Relaxed structures from a DFT study of a vacancy of Ga in GaP (F-43m)

They can include metastable forms, forms that only their symmetry keeps from distorting, and reference structures, such as a clean host or a free molecule. Many lattices were held, and may come from another functional. Learned potentials proposed many of the starting structures, and made any amorphous part.

A supercell with the defect (107 Ga and 108 P atoms, charge -3), relaxed in r2SCAN:
215
Lattice="0 0 16.3558 0 16.3559 0 -16.3559 0 0" pbc="T T T"
Ga -10.9 0.001 0.006
Ga 0 0 0.003
Ga -13.622 2.734 0.008
Ga -8.171 2.734 0.008
Ga -2.728 2.728 0.002
Ga -16.354 5.456 0.005
Ga -10.882 5.473 0.026
Ga -5.453 5.453 0.013
Ga -13.619 8.185 0.011
Ga -8.177 8.177 0.033
Ga -2.734 8.171 0.008
Ga -10.901 10.901 0.017
Ga -5.473 10.882 0.026
Ga -0.001 10.9 0.006
Ga -13.627 13.627 0.003
Ga -8.185 13.619 0.011
Ga -2.734 13.622 0.008
Ga -5.456 16.354 0.005
P -14.991 1.364 1.364
P -9.541 1.368 1.368
P -4.09 1.363 1.364
P -12.261 4.095 1.369
P -6.824 4.096 1.369
P -1.363 4.09 1.364
P -14.987 6.815 1.368
P -9.535 6.82 1.395
P -4.096 6.824 1.369
P -12.256 9.53 1.374
P -6.82 9.535 1.395
P -1.368 9.541 1.368
P -14.991 12.264 1.366
P -9.53 12.256 1.374
P -4.095 12.261 1.369
P -12.264 14.991 1.366
P -6.815 14.987 1.368
P -1.364 14.991 1.364
Ga -13.624 0.001 2.73
Ga -8.178 0 2.732
Ga -16.354 2.731 2.729
Ga -5.453 2.741 2.726
Ga -10.883 2.752 2.747
Ga -13.604 5.473 2.747
Ga -2.741 5.453 2.726
Ga 0 8.178 2.732
Ga -13.613 10.901 2.729
Ga -2.752 10.883 2.747
Ga -10.901 13.613 2.729
Ga -5.473 13.604 2.747
Ga -0.001 13.624 2.73
Ga -2.731 16.354 2.729
Ga -8.1 5.523 2.797
Ga -5.523 8.099 2.797
Ga -10.827 8.254 2.803
Ga -8.254 10.827 2.803
P -12.262 1.368 4.089
P -6.817 1.37 4.09
P -1.363 1.363 4.09
P -14.988 4.094 4.089
P -9.536 4.122 4.094
P -4.098 4.098 4.097
P -12.234 6.82 4.095
P -1.37 6.818 4.09
P -14.986 9.538 4.092
P -4.122 9.536 4.094
P -6.82 12.235 4.095
P -12.256 12.256 4.101
P -1.368 12.262 4.089
P -14.992 14.992 4.091
P -9.538 14.986 4.092
P -4.094 14.988 4.089
P -6.945 6.945 4.21
P -9.405 9.405 4.225
Ga -2.736 2.736 5.443
Ga -5.528 5.528 5.37
Ga -10.827 10.827 5.376
Ga -13.619 13.619 5.445
Ga -10.898 -0.001 5.452
Ga -5.458 0.001 5.451
Ga 0 0 5.451
Ga -13.622 2.734 5.458
Ga -8.179 2.759 5.451
Ga -10.833 5.523 5.53
Ga -0.001 5.458 5.451
Ga -13.597 8.177 5.452
Ga -2.759 8.179 5.451
Ga -5.524 10.833 5.53
Ga 0 10.898 5.452
Ga -8.177 13.597 5.453
Ga -2.734 13.622 5.458
P -9.419 6.945 6.685
P -6.945 9.419 6.685
P -14.994 1.363 6.814
P -9.539 1.37 6.812
P -4.095 1.37 6.814
P -12.261 4.096 6.806
P -6.824 4.125 6.806
P -1.37 4.095 6.814
P -14.987 6.817 6.813
P -4.125 6.824 6.806
P -12.235 9.534 6.81
P -1.37 9.539 6.812
P -9.534 12.234 6.81
P -14.987 12.262 6.815
P -4.096 12.261 6.806
P -12.262 14.987 6.815
P -6.817 14.987 6.813
P -1.363 14.994 6.814
Ga -8.26 5.528 8.102
Ga -10.833 8.1 8.106
Ga -5.528 8.26 8.102
Ga -8.099 10.833 8.107
Ga -8.178 0.001 8.171
Ga -2.732 0.004 8.173
Ga -10.904 2.741 8.177
Ga -0.004 2.732 8.173
Ga -5.476 2.755 8.154
Ga -13.616 5.453 8.177
Ga -2.755 5.476 8.154
Ga -0.001 8.179 8.171
Ga -13.604 10.882 8.156
Ga -2.741 10.904 8.177
Ga -16.354 13.625 8.174
Ga -10.882 13.604 8.157
Ga -5.453 13.616 8.177
Ga -13.625 16.354 8.174
P -12.266 1.363 9.54
P -6.816 1.37 9.535
P -1.366 1.366 9.539
P -14.995 4.091 9.539
P -9.533 4.098 9.532
P -4.097 4.097 9.533
P -12.261 6.824 9.534
P -6.824 6.823 9.505
P -1.37 6.816 9.535
P -14.988 9.541 9.536
P -9.536 9.536 9.508
P -4.098 9.533 9.532
P -12.261 12.261 9.535
P -6.824 12.261 9.534
P -1.363 12.266 9.54
P -14.991 14.991 9.54
P -9.541 14.988 9.536
P -4.091 14.995 9.539
Ga -5.457 0.003 10.897
Ga 0 0 10.9
Ga -13.628 2.728 10.901
Ga -8.187 2.736 10.894
Ga -2.736 2.736 10.894
Ga -10.904 5.453 10.889
Ga -5.476 5.476 10.875
Ga -0.004 5.457 10.897
Ga -13.622 8.171 10.895
Ga -8.179 8.179 10.871
Ga -2.736 8.187 10.894
Ga -16.354 10.9 10.899
Ga -10.883 10.882 10.878
Ga -5.453 10.904 10.889
Ga -13.622 13.622 10.896
Ga -8.171 13.622 10.895
Ga -2.729 13.628 10.901
Ga -10.9 16.354 10.899
P -14.993 1.363 12.267
P -9.54 1.363 12.267
P -4.091 1.366 12.264
P -12.266 4.09 12.267
P -6.816 4.095 12.26
P -1.366 4.091 12.264
P -14.994 6.816 12.267
P -9.539 6.817 12.26
P -4.095 6.816 12.26
P -12.262 9.541 12.262
P -6.817 9.539 12.26
P -1.363 9.54 12.267
P -14.991 12.265 12.266
P -9.541 12.262 12.262
P -4.09 12.266 12.267
P -12.265 14.991 12.266
P -6.816 14.994 12.267
P -1.363 14.993 12.267
Ga -13.627 0 13.63
Ga -8.179 0 13.63
Ga -2.729 0 13.629
Ga -10.9 2.731 13.632
Ga -5.457 2.732 13.626
Ga 0 2.729 13.629
Ga -13.625 5.456 13.632
Ga -8.178 5.458 13.629
Ga -2.732 5.457 13.626
Ga -10.898 8.178 13.63
Ga -5.458 8.179 13.629
Ga 0 8.179 13.63
Ga -13.624 10.9 13.629
Ga -8.178 10.898 13.63
Ga -2.731 10.9 13.632
Ga -10.9 13.624 13.629
Ga -5.456 13.625 13.632
Ga 0 13.627 13.63
P -12.265 1.364 14.995
P -6.816 1.363 14.992
P -1.363 1.363 14.993
P -14.991 4.09 14.994
P -9.541 4.094 14.998
P -4.09 4.09 14.991
P -12.262 6.815 14.998
P -6.817 6.817 14.999
P -1.363 6.816 14.992
P -14.992 9.539 14.994
P -9.538 9.538 15
P -4.094 9.541 14.998
P -12.264 12.264 14.994
P -6.815 12.262 14.998
P -1.364 12.266 14.995
P -14.992 14.992 14.994
P -9.539 14.992 14.994
P -4.09 14.991 14.994
